Relaxed structures: Fm-3m CaF2(111) on C2/c PrNbO4(22-1)

4 cells of CaF2(111) on 1 of PrNbO4(22-1), with [1-21] along [1-10]; the film is strained by +3.2% and +0.1% in the plane and −1.5% along its normal. The learned potential PET-MAD placed the film on the substrate, for up to three pairs of terminations. DFT then relaxed up to 6 Å on each side of the interface, with the rest of the substrate held and the rest of the film rigid, and the same atoms of each slab alone.

The interface (24 Ca, 48 F, 12 Nb, 48 O and 12 Pr atoms), relaxed in r2SCAN+rVV10:
144
Lattice="6.7587 0 0 -0.2371 7.7992 0 0 0 50.4" pbc="T T F"
O 1.024 5.948 6.95
O 6.236 0.708 7.865
O 3.725 6.45 8.02
O 3.684 1.978 8.168
Nb 4.603 0.342 8.568
Pr 1.321 2.09 8.64
Nb 1.404 6.051 8.641
Pr 4.596 4.276 8.685
O 2.259 4.345 9.04
O 2.063 0.057 9.338
O 6.432 5.659 9.362
O 6.093 2.661 9.945
O 4.817 0.06 10.399
O 1.886 2.532 10.987
O 4.188 4.614 10.959
O 1.674 5.933 11.347
Nb 2.47 4.254 11.617
Pr 5.967 6.246 11.672
Pr 2.824 0.371 11.759
Nb 6.274 2.349 11.779
O 0.345 0.68 12.184
O 4.556 2.078 12.4
O 0.118 4.041 12.393
O 3.992 6.656 13.102
O 2.687 4.024 13.445
O 2.359 0.855 14.107
O -0.17 6.603 14.109
O 6.551 2.219 14.375
Nb 0.633 0.533 14.692
Pr 4.095 2.487 14.783
Pr 0.732 4.439 14.832
Nb 4.194 6.393 14.923
O 5.034 4.707 15.24
O 4.997 0.323 15.506
O 2.468 6.071 15.508
O 2.14 2.902 16.17
O 0.835 0.27 16.514
O 4.736 2.849 17.177
O 0.27 4.9 17.175
O 4.462 6.264 17.443
Nb 5.302 4.578 17.76
Pr 5.639 0.685 17.9
Pr 2.006 6.532 17.851
Nb 2.342 2.639 17.991
O 3.182 0.953 18.309
O 0.616 2.317 18.576
O 2.908 4.368 18.574
O 0.051 6.947 19.238
O 5.505 4.315 19.582
O 5.19 1.154 20.247
O 2.659 6.903 20.259
O 2.617 2.507 20.529
Nb 3.47 0.829 20.836
Pr 0.158 2.798 20.938
Pr 3.547 4.722 21.003
Nb 0.279 6.675 21.044
O 1.111 5 21.292
O 1.062 0.611 21.661
O 5.318 6.338 21.659
O 4.975 3.184 22.363
O 3.693 0.573 22.652
O 0.863 3.201 23.381
O 3.084 5.213 23.373
O 0.556 6.545 23.647
Pr 1.708 1.035 23.994
Pr 4.889 6.779 23.976
Nb 1.396 4.889 24.094
Nb 5.115 2.908 24.195
O 6.013 1.248 24.577
O 3.381 2.646 24.763
O 5.78 4.593 24.773
F 2.916 7.333 25.133
O 1.628 4.838 25.932
F 1.578 1.085 26.41
F 5.122 6.799 26.427
F 5.169 2.876 26.651
Ca 2.864 2.928 27.104
Ca 6.209 4.845 27.138
Ca 6.231 0.977 27.202
Ca 2.709 6.764 27.246
F 3.959 0.907 27.918
F 3.85 4.894 27.898
F 0.538 6.777 27.945
F 0.687 3.021 27.966
F 6.282 0.952 29.478
F 2.893 2.89 29.498
F 6.139 4.856 29.492
F 2.737 6.78 29.561
Ca 4.028 0.957 30.263
Ca 0.613 2.908 30.255
Ca 3.926 4.838 30.261
Ca 0.473 6.79 30.272
F 1.774 0.958 31.012
F 5.122 2.897 31.023
F 1.659 4.843 31.015
F 4.996 6.811 31.02
F 4.04 0.925 32.588
F 0.602 2.875 32.588
F 3.922 4.825 32.588
F 0.483 6.774 32.588
Ca 1.788 0.931 33.343
Ca 5.108 2.881 33.343
Ca 1.67 4.831 33.343
Ca 4.99 6.781 33.343
F 6.295 0.939 34.099
F 2.857 2.889 34.099
F 6.177 4.839 34.099
F 2.738 6.789 34.099
F 1.787 0.925 35.673
F 5.108 2.875 35.673
F 1.669 4.825 35.673
F 4.989 6.774 35.673
Ca 6.294 0.931 36.429
Ca 2.856 2.881 36.429
Ca 6.176 4.831 36.429
Ca 2.737 6.781 36.429
F 4.043 0.939 37.184
F 0.604 2.889 37.184
F 3.924 4.839 37.184
F 0.485 6.789 37.184
F 6.291 0.911 38.759
F 2.852 2.861 38.759
F 6.172 4.811 38.759
F 2.734 6.761 38.759
Ca 4.043 0.913 39.519
Ca 0.605 2.863 39.519
Ca 3.925 4.812 39.519
Ca 0.486 6.762 39.519
F 1.788 0.918 40.276
F 5.108 2.868 40.276
F 1.669 4.818 40.276
F 4.989 6.768 40.276
F 4.034 0.881 41.826
F 0.595 2.831 41.826
F 3.915 4.781 41.826
F 0.477 6.731 41.826
Ca 1.784 0.89 42.589
Ca 5.104 2.84 42.589
Ca 1.666 4.789 42.589
Ca 4.986 6.739 42.589
F 6.291 0.879 43.371
F 2.852 2.829 43.371
F 6.173 4.779 43.371
F 2.734 6.728 43.371

The slab of C2/c PrNbO4(22-1) alone (12 Nb, 48 O and 12 Pr atoms), relaxed in r2SCAN+rVV10:
72
Lattice="6.7587 0 0 -0.2371 7.7992 0 0 0 32" pbc="T T F"
O 1.024 5.948 6.609
O 6.236 0.708 7.524
O 3.725 6.45 7.679
O 3.684 1.978 7.827
Nb 4.603 0.342 8.227
Pr 1.321 2.09 8.299
Pr 4.596 4.276 8.345
Nb 1.404 6.051 8.3
O 2.259 4.345 8.699
O 2.063 0.057 8.998
O 6.432 5.659 9.022
O 6.093 2.661 9.604
O 4.817 0.06 10.058
O 1.886 2.532 10.646
O 4.188 4.614 10.618
O 1.674 5.933 11.006
Nb 2.47 4.254 11.276
Pr 5.967 6.246 11.332
Pr 2.824 0.371 11.419
Nb 6.274 2.349 11.438
O 0.345 0.68 11.844
O 4.556 2.078 12.059
O 0.118 4.041 12.052
O 3.992 6.656 12.761
O 2.687 4.024 13.105
O 2.359 0.855 13.766
O -0.17 6.603 13.768
O 6.551 2.219 14.034
Nb 0.633 0.533 14.351
Pr 4.095 2.487 14.443
Pr 0.732 4.439 14.491
Nb 4.194 6.393 14.582
O 5.034 4.707 14.9
O 4.997 0.323 15.165
O 2.468 6.071 15.167
O 2.14 2.902 15.829
O 0.835 0.27 16.173
O 4.736 2.849 16.837
O 0.27 4.9 16.834
O 4.462 6.264 17.102
Nb 5.302 4.578 17.42
Pr 2.006 6.532 17.511
Pr 5.639 0.685 17.559
Nb 2.342 2.639 17.65
O 3.182 0.953 17.968
O 0.616 2.317 18.236
O 2.908 4.368 18.234
O 0.051 6.947 18.897
O 5.505 4.315 19.241
O 5.197 1.089 19.923
O 2.642 6.917 19.929
O 2.63 2.491 20.172
Nb 3.477 0.822 20.539
Pr 0.155 2.792 20.57
Pr 3.534 4.718 20.656
Nb 0.293 6.692 20.707
O 1.091 5.006 20.939
O 1.093 0.632 21.318
O 5.321 6.335 21.34
O 4.903 3.089 21.905
O 3.656 0.487 22.373
O 0.874 3.106 22.944
O 3.076 5.292 22.982
O 0.53 6.613 23.265
Pr 1.648 1.084 23.628
Pr 4.939 6.687 23.595
Nb 5.11 2.818 23.74
Nb 1.342 4.883 23.688
O 6.027 1.173 24.148
O 5.757 4.507 24.287
O 3.465 2.459 24.423
O 1.674 4.929 25.38

The strained slab of Fm-3m CaF2(111) alone (24 Ca and 48 F atoms), relaxed in r2SCAN+rVV10:
72
Lattice="6.7587 0 0 -0.2371 7.7992 0 0 0 30.24" pbc="T T F"
F 1.794 1.016 6.636
F 5.117 2.962 6.636
F 1.678 4.916 6.635
F 4.994 6.865 6.637
Ca 6.302 1.005 7.415
Ca 2.865 2.954 7.415
Ca 6.186 4.903 7.416
Ca 2.745 6.854 7.415
F 4.05 1.014 8.183
F 0.611 2.963 8.183
F 3.933 4.908 8.181
F 0.495 6.86 8.183
F 6.302 0.975 9.727
F 2.863 2.926 9.728
F 6.183 4.876 9.728
F 2.745 6.824 9.726
Ca 4.05 0.98 10.487
Ca 0.612 2.928 10.488
Ca 3.931 4.879 10.487
Ca 0.491 6.828 10.487
F 1.796 0.98 11.246
F 5.117 2.931 11.247
F 1.678 4.881 11.247
F 4.998 6.832 11.247
F 4.045 0.952 12.821
F 0.606 2.902 12.821
F 3.926 4.852 12.821
F 0.487 6.801 12.821
Ca 1.792 0.958 13.577
Ca 5.112 2.908 13.577
Ca 1.674 4.858 13.577
Ca 4.994 6.808 13.577
F 6.299 0.966 14.333
F 2.861 2.916 14.333
F 6.181 4.866 14.333
F 2.742 6.816 14.333
F 1.792 0.952 15.906
F 5.112 2.902 15.906
F 1.673 4.852 15.906
F 4.993 6.801 15.906
Ca 6.298 0.958 16.662
Ca 2.86 2.908 16.662
Ca 6.18 4.858 16.662
Ca 2.741 6.808 16.662
F 4.046 0.966 17.418
F 0.608 2.916 17.418
F 3.928 4.866 17.418
F 0.489 6.816 17.418
F 6.295 0.938 18.993
F 2.856 2.888 18.993
F 6.176 4.838 18.993
F 2.738 6.788 18.993
Ca 4.047 0.94 19.752
Ca 0.609 2.89 19.752
Ca 3.929 4.839 19.752
Ca 0.49 6.789 19.752
F 1.792 0.945 20.509
F 5.112 2.895 20.509
F 1.673 4.845 20.509
F 4.993 6.794 20.509
F 4.038 0.908 22.059
F 0.599 2.858 22.059
F 3.919 4.808 22.059
F 0.481 6.758 22.059
Ca 1.788 0.917 22.822
Ca 5.108 2.866 22.822
Ca 1.67 4.816 22.822
Ca 4.99 6.766 22.822
F 6.295 0.906 23.605
F 2.856 2.856 23.605
F 6.176 4.806 23.605
F 2.738 6.755 23.605
